Relaxed structures from a DFT study of Ni at the Σ3 (111)[1-10] symmetric tilt grain boundary in bcc Mo

They can include metastable forms and reference structures, such as a clean host or a free molecule. Learned potentials proposed many of the starting structures, and made any amorphous part.

A periodic cell (119 Mo and 1 Ni atoms), relaxed in r2SCAN with the first 20 atoms held:
120
Lattice="8.9117 0 0 4.4559 7.7178 0 0 0 27.8113" pbc="T T T"
Mo 3.343 1.931 0.007
Mo 7.799 1.931 0.007
Mo 5.571 5.79 0.007
Mo 10.027 5.79 0.007
Mo 1.059 0.777 1.217
Mo 5.514 0.777 1.217
Mo 3.287 4.636 1.217
Mo 7.742 4.636 1.217
Mo 5.517 3.34 1.918
Mo 9.973 3.34 1.918
Mo 7.745 7.199 1.918
Mo 12.201 7.199 1.918
Mo 5.622 3.091 25.906
Mo 10.078 3.091 25.906
Mo 7.85 6.95 25.906
Mo 12.306 6.95 25.906
Mo 1.17 0.511 26.603
Mo 5.626 0.511 26.603
Mo 3.398 4.37 26.603
Mo 7.854 4.37 26.603
Mo 3.284 2.067 2.865
Mo 7.74 2.066 2.864
Mo 5.511 5.927 2.865
Mo 9.969 5.927 2.865
Mo 1.06 0.777 3.795
Mo 5.515 0.776 3.795
Mo 3.288 4.635 3.794
Mo 7.743 4.636 3.795
Mo 5.513 3.358 4.688
Mo 9.967 3.358 4.688
Mo 7.74 7.215 4.689
Mo 12.196 7.217 4.69
Mo 3.283 2.071 5.595
Mo 7.739 2.07 5.593
Mo 5.509 5.929 5.593
Mo 9.969 5.929 5.593
Mo 1.058 0.788 6.513
Mo 5.509 0.788 6.514
Mo 3.284 4.642 6.514
Mo 7.739 4.645 6.515
Mo 5.514 3.364 7.424
Mo 9.963 3.364 7.424
Mo 7.738 7.218 7.421
Mo 12.194 7.22 7.431
Mo 3.282 2.077 8.341
Mo 7.738 2.075 8.341
Mo 5.507 5.941 8.341
Mo 9.969 5.94 8.341
Mo 7.736 4.653 9.249
Mo 1.06 0.798 9.254
Mo 5.5 0.797 9.253
Mo 3.28 4.643 9.253
Mo 5.517 3.363 10.138
Mo 9.963 3.362 10.141
Mo 7.739 7.211 10.143
Mo 12.195 7.216 10.152
Mo 3.278 2.087 11.096
Mo 7.733 2.077 11.07
Mo 5.498 5.948 11.077
Mo 9.971 5.947 11.073
Mo 1.077 0.8 12.039
Mo 5.49 0.799 12.035
Mo 3.284 4.631 12.048
Mo 7.741 4.65 12.017
Mo 5.515 3.365 12.696
Mo 9.945 3.371 12.709
Mo 7.737 7.235 12.686
Mo 12.188 7.232 12.71
Mo 7.8 1.933 13.902
Ni 3.363 1.952 13.905
Mo 5.577 5.783 13.92
Mo 10.029 5.785 13.913
Mo 5.637 3.065 15.128
Mo 10.101 3.06 15.136
Mo 7.864 6.895 15.111
Mo 12.326 6.91 15.11
Mo 1.2 0.507 15.778
Mo 5.623 0.504 15.774
Mo 3.408 4.331 15.787
Mo 7.867 4.354 15.807
Mo 3.413 1.77 16.724
Mo 7.868 1.763 16.744
Mo 5.632 5.634 16.753
Mo 10.104 5.637 16.752
Mo 5.641 3.072 17.684
Mo 10.085 3.073 17.681
Mo 7.864 6.924 17.68
Mo 12.319 6.932 17.67
Mo 1.19 0.495 18.569
Mo 5.631 0.495 18.57
Mo 3.41 4.339 18.571
Mo 7.866 4.349 18.573
Mo 3.408 1.782 19.481
Mo 7.865 1.779 19.482
Mo 5.633 5.644 19.48
Mo 10.096 5.643 19.48
Mo 5.638 3.071 20.399
Mo 10.088 3.07 20.4
Mo 7.863 6.924 20.398
Mo 12.319 6.927 20.391
Mo 1.181 0.5 21.308
Mo 5.632 0.499 21.308
Mo 3.406 4.354 21.308
Mo 7.862 4.358 21.307
Mo 3.406 1.782 22.226
Mo 7.861 1.782 22.229
Mo 5.633 5.643 22.229
Mo 10.091 5.643 22.229
Mo 5.633 3.072 23.134
Mo 10.087 3.073 23.133
Mo 7.86 6.931 23.134
Mo 12.316 6.931 23.132
Mo 1.172 0.51 24.027
Mo 5.628 0.51 24.028
Mo 3.401 4.369 24.028
Mo 7.856 4.369 24.027
Mo 3.401 1.79 24.957
Mo 7.857 1.789 24.958
Mo 5.629 5.649 24.958
Mo 10.086 5.649 24.958

A slab (120 Mo and 1 Ni atoms), relaxed in r2SCAN with the first 20 atoms held:
121
Lattice="8.9117 0 0 4.4559 7.7178 0 0 0 39.11" pbc="T T F"
Mo 5.629 3.098 18.113
Mo 10.085 3.098 18.113
Mo 7.857 6.957 18.113
Mo 12.313 6.957 18.113
Mo 1.177 0.522 18.783
Mo 5.633 0.522 18.783
Mo 3.405 4.381 18.783
Mo 7.861 4.381 18.783
Mo 3.335 1.945 20.019
Mo 7.791 1.945 20.019
Mo 5.563 5.804 20.019
Mo 10.019 5.804 20.019
Mo 1.04 0.786 21.205
Mo 5.496 0.786 21.205
Mo 3.268 4.644 21.205
Mo 7.724 4.644 21.205
Mo 5.498 3.351 21.928
Mo 9.954 3.351 21.928
Mo 7.726 7.21 21.928
Mo 12.182 7.21 21.928
Mo 3.405 1.798 6.501
Mo 7.86 1.798 6.501
Mo 5.632 5.657 6.501
Mo 10.088 5.657 6.501
Mo 5.633 3.089 7.222
Mo 10.088 3.089 7.222
Mo 7.861 6.948 7.222
Mo 12.316 6.948 7.222
Mo 1.177 0.515 7.931
Mo 5.633 0.515 7.931
Mo 3.405 4.374 7.931
Mo 7.861 4.374 7.931
Mo 3.405 1.803 8.952
Mo 7.861 1.803 8.952
Mo 5.633 5.662 8.952
Mo 10.089 5.662 8.952
Mo 5.633 3.089 9.841
Mo 10.089 3.089 9.841
Mo 7.861 6.947 9.841
Mo 12.317 6.947 9.841
Mo 1.177 0.518 10.788
Mo 5.633 0.518 10.788
Mo 3.405 4.377 10.788
Mo 7.861 4.377 10.788
Mo 3.405 1.805 11.69
Mo 7.861 1.805 11.69
Mo 5.633 5.664 11.69
Mo 10.089 5.664 11.69
Mo 5.634 3.088 12.614
Mo 10.089 3.088 12.614
Mo 7.862 6.947 12.614
Mo 12.318 6.947 12.614
Mo 1.178 0.516 13.509
Mo 5.634 0.516 13.51
Mo 3.406 4.375 13.509
Mo 7.862 4.375 13.509
Mo 3.406 1.801 14.419
Mo 7.862 1.801 14.419
Mo 5.634 5.659 14.419
Mo 10.09 5.659 14.419
Mo 5.635 3.089 15.32
Mo 10.091 3.089 15.319
Mo 7.863 6.948 15.32
Mo 12.319 6.948 15.319
Mo 1.176 0.524 16.219
Mo 5.631 0.524 16.219
Mo 3.404 4.383 16.219
Mo 7.859 4.383 16.22
Mo 3.407 1.802 17.154
Mo 7.863 1.801 17.153
Mo 5.635 5.661 17.153
Mo 10.091 5.661 17.153
Mo 3.266 2.073 22.862
Mo 7.722 2.074 22.866
Mo 5.494 5.933 22.866
Mo 9.949 5.933 22.867
Mo 1.041 0.782 23.799
Mo 5.498 0.782 23.799
Mo 3.269 4.642 23.798
Mo 7.725 4.641 23.798
Mo 5.493 3.359 24.685
Mo 9.95 3.359 24.685
Mo 7.721 7.219 24.685
Mo 12.177 7.219 24.684
Mo 3.266 2.072 25.59
Mo 7.721 2.073 25.588
Mo 5.496 5.928 25.587
Mo 9.947 5.929 25.587
Mo 1.033 0.78 26.498
Mo 5.499 0.781 26.498
Mo 3.266 4.649 26.497
Mo 7.722 4.643 26.496
Mo 5.495 3.358 27.414
Mo 9.95 3.358 27.414
Mo 7.722 7.216 27.414
Mo 12.178 7.216 27.406
Mo 3.266 2.073 28.287
Mo 7.722 2.073 28.334
Mo 5.495 5.93 28.334
Mo 9.95 5.93 28.334
Mo 1.022 0.774 29.25
Mo 5.51 0.774 29.25
Mo 7.722 4.642 29.255
Mo 3.266 4.66 29.252
Mo 5.488 3.352 30.165
Mo 9.957 3.352 30.165
Mo 7.722 7.223 30.165
Mo 12.178 7.215 30.172
Mo 3.266 2.068 31.001
Mo 7.722 2.074 31.174
Mo 5.504 5.92 31.175
Mo 9.941 5.92 31.175
Mo 1.046 0.789 31.913
Mo 5.486 0.789 31.913
Mo 3.266 4.632 31.914
Mo 7.722 4.64 31.899
Mo 12.178 7.211 32.635
Mo 5.503 3.357 32.653
Mo 9.942 3.358 32.654
Mo 7.722 7.203 32.651
Ni 3.267 2.066 33.29

A slab (119 Mo and 1 Ni atoms), relaxed in r2SCAN with the first 20 atoms held:
120
Lattice="8.9117 0 0 4.4559 7.7178 0 0 0 39.11" pbc="T T F"
Mo 5.629 3.098 18.113
Mo 10.085 3.098 18.113
Mo 7.857 6.957 18.113
Mo 12.313 6.957 18.113
Mo 1.177 0.522 18.783
Mo 5.633 0.522 18.783
Mo 3.405 4.381 18.783
Mo 7.861 4.381 18.783
Mo 3.335 1.945 20.019
Mo 7.791 1.945 20.019
Mo 5.563 5.804 20.019
Mo 10.019 5.804 20.019
Mo 1.04 0.786 21.205
Mo 5.496 0.786 21.205
Mo 3.268 4.644 21.205
Mo 7.724 4.644 21.205
Mo 5.498 3.351 21.928
Mo 9.954 3.351 21.928
Mo 7.726 7.21 21.928
Mo 12.182 7.21 21.928
Mo 3.404 1.797 6.503
Mo 7.86 1.798 6.503
Mo 5.632 5.656 6.503
Mo 10.088 5.657 6.503
Mo 5.633 3.088 7.222
Mo 10.088 3.089 7.223
Mo 7.861 6.947 7.223
Mo 12.316 6.947 7.223
Mo 1.177 0.514 7.932
Mo 5.633 0.514 7.932
Mo 3.405 4.373 7.932
Mo 7.861 4.373 7.932
Mo 3.405 1.803 8.954
Mo 7.861 1.803 8.954
Mo 5.633 5.661 8.954
Mo 10.089 5.661 8.954
Mo 5.633 3.088 9.841
Mo 10.089 3.088 9.841
Mo 7.861 6.947 9.841
Mo 12.317 6.947 9.841
Mo 1.177 0.517 10.789
Mo 5.633 0.517 10.789
Mo 3.405 4.376 10.789
Mo 7.861 4.376 10.789
Mo 3.405 1.804 11.691
Mo 7.861 1.804 11.691
Mo 5.633 5.664 11.691
Mo 10.089 5.664 11.691
Mo 5.634 3.088 12.614
Mo 10.089 3.088 12.615
Mo 7.862 6.947 12.615
Mo 12.318 6.947 12.615
Mo 1.178 0.515 13.51
Mo 5.634 0.515 13.51
Mo 3.406 4.374 13.51
Mo 7.862 4.374 13.51
Mo 3.407 1.8 14.42
Mo 7.862 1.8 14.42
Mo 5.634 5.659 14.42
Mo 10.09 5.659 14.42
Mo 5.635 3.089 15.32
Mo 10.091 3.089 15.32
Mo 7.863 6.948 15.32
Mo 12.319 6.948 15.32
Mo 1.176 0.524 16.22
Mo 5.632 0.524 16.221
Mo 3.404 4.383 16.221
Mo 7.859 4.383 16.221
Mo 3.407 1.801 17.154
Mo 7.863 1.801 17.154
Mo 5.635 5.661 17.154
Mo 10.091 5.66 17.153
Mo 3.264 2.073 22.865
Mo 7.723 2.073 22.865
Mo 5.494 5.934 22.866
Mo 9.95 5.932 22.866
Mo 1.042 0.782 23.798
Mo 5.498 0.78 23.795
Mo 3.269 4.641 23.795
Mo 7.726 4.641 23.795
Mo 5.494 3.358 24.68
Mo 9.95 3.358 24.685
Mo 7.722 7.218 24.684
Mo 12.178 7.218 24.685
Mo 3.27 2.072 25.585
Mo 7.719 2.072 25.585
Mo 5.495 5.926 25.585
Mo 9.95 5.929 25.585
Mo 1.04 0.783 26.493
Mo 5.495 0.781 26.497
Mo 3.265 4.644 26.497
Mo 7.726 4.644 26.497
Mo 5.495 3.357 27.404
Mo 9.952 3.357 27.407
Mo 7.725 7.215 27.407
Mo 12.178 7.215 27.407
Mo 3.261 2.067 28.325
Mo 7.73 2.067 28.325
Mo 5.495 5.935 28.325
Mo 9.951 5.93 28.336
Mo 1.039 0.783 29.253
Mo 5.496 0.789 29.27
Mo 3.273 4.637 29.268
Mo 7.718 4.637 29.268
Mo 5.496 3.355 30.105
Mo 9.951 3.343 30.165
Mo 7.713 7.219 30.164
Mo 12.19 7.219 30.164
Mo 3.287 2.075 31.128
Mo 7.705 2.075 31.128
Mo 5.496 5.905 31.13
Mo 9.951 5.924 31.091
Mo 1.04 0.784 31.883
Mo 5.496 0.757 31.889
Mo 3.246 4.652 31.886
Mo 7.746 4.652 31.886
Ni 5.495 3.352 32.431
Mo 9.952 3.337 32.614
Mo 7.711 7.217 32.611
Mo 12.192 7.217 32.611

A slab (119 Mo and 1 Ni atoms), relaxed in r2SCAN with the first 20 atoms held:
120
Lattice="8.9117 0 0 4.4559 7.7178 0 0 0 39.11" pbc="T T F"
Mo 5.629 3.098 18.113
Mo 10.085 3.098 18.113
Mo 7.857 6.957 18.113
Mo 12.313 6.957 18.113
Mo 1.177 0.522 18.783
Mo 5.633 0.522 18.783
Mo 3.405 4.381 18.783
Mo 7.861 4.381 18.783
Mo 3.335 1.945 20.019
Mo 7.791 1.945 20.019
Mo 5.563 5.804 20.019
Mo 10.019 5.804 20.019
Mo 1.04 0.786 21.205
Mo 5.496 0.786 21.205
Mo 3.268 4.644 21.205
Mo 7.724 4.644 21.205
Mo 5.498 3.351 21.928
Mo 9.954 3.351 21.928
Mo 7.726 7.21 21.928
Mo 12.182 7.21 21.928
Mo 3.405 1.797 6.501
Mo 7.861 1.797 6.501
Mo 5.633 5.656 6.501
Mo 10.088 5.656 6.501
Mo 5.633 3.088 7.222
Mo 10.089 3.088 7.222
Mo 7.861 6.947 7.222
Mo 12.317 6.947 7.222
Mo 1.177 0.514 7.931
Mo 5.633 0.514 7.931
Mo 3.405 4.373 7.932
Mo 7.861 4.373 7.932
Mo 3.405 1.802 8.953
Mo 7.861 1.802 8.953
Mo 5.633 5.661 8.953
Mo 10.089 5.661 8.952
Mo 5.633 3.088 9.841
Mo 10.089 3.088 9.841
Mo 7.861 6.947 9.841
Mo 12.317 6.947 9.841
Mo 1.177 0.517 10.788
Mo 5.633 0.517 10.788
Mo 3.405 4.376 10.788
Mo 7.861 4.376 10.788
Mo 3.406 1.804 11.69
Mo 7.861 1.804 11.69
Mo 5.633 5.663 11.69
Mo 10.089 5.663 11.69
Mo 5.634 3.088 12.614
Mo 10.09 3.088 12.614
Mo 7.862 6.947 12.614
Mo 12.318 6.947 12.614
Mo 1.178 0.515 13.509
Mo 5.634 0.515 13.51
Mo 3.406 4.374 13.51
Mo 7.862 4.374 13.51
Mo 3.406 1.8 14.42
Mo 7.863 1.8 14.42
Mo 5.634 5.659 14.42
Mo 10.09 5.659 14.419
Mo 5.635 3.089 15.319
Mo 10.091 3.089 15.32
Mo 7.863 6.948 15.32
Mo 12.319 6.948 15.32
Mo 1.176 0.524 16.221
Mo 5.632 0.524 16.22
Mo 3.404 4.383 16.22
Mo 7.859 4.383 16.22
Mo 3.407 1.802 17.154
Mo 7.863 1.802 17.154
Mo 5.635 5.66 17.154
Mo 10.091 5.66 17.153
Mo 3.266 2.074 22.864
Mo 7.722 2.074 22.864
Mo 5.494 5.932 22.864
Mo 9.95 5.932 22.865
Mo 1.042 0.782 23.794
Mo 5.498 0.784 23.801
Mo 3.272 4.64 23.8
Mo 7.724 4.64 23.8
Mo 5.494 3.36 24.688
Mo 9.95 3.359 24.689
Mo 7.722 7.219 24.689
Mo 12.178 7.219 24.689
Mo 3.268 2.072 25.589
Mo 7.721 2.072 25.589
Mo 5.494 5.929 25.589
Mo 9.95 5.93 25.579
Mo 1.039 0.784 26.493
Mo 5.495 0.783 26.501
Mo 3.267 4.643 26.5
Mo 7.724 4.643 26.5
Mo 5.496 3.358 27.418
Mo 9.952 3.382 27.404
Mo 7.745 7.204 27.405
Mo 12.158 7.204 27.405
Mo 3.261 2.069 28.334
Mo 7.73 2.069 28.334
Mo 5.495 5.938 28.334
Mo 9.951 5.931 28.346
Mo 1.04 0.784 29.134
Mo 5.496 0.787 29.283
Mo 3.27 4.641 29.282
Mo 7.721 4.64 29.282
Mo 5.496 3.356 30.136
Mo 7.689 7.234 30.149
Mo 12.214 7.234 30.149
Mo 9.952 3.316 30.15
Mo 3.265 2.064 31.218
Mo 7.726 2.063 31.218
Mo 5.496 5.93 31.22
Mo 9.952 5.927 31.189
Ni 1.04 0.78 31.564
Mo 5.496 0.763 31.905
Mo 3.25 4.65 31.904
Mo 7.741 4.65 31.904
Mo 9.952 3.294 32.568
Mo 5.496 3.351 32.578
Mo 7.672 7.237 32.569
Mo 12.232 7.237 32.569
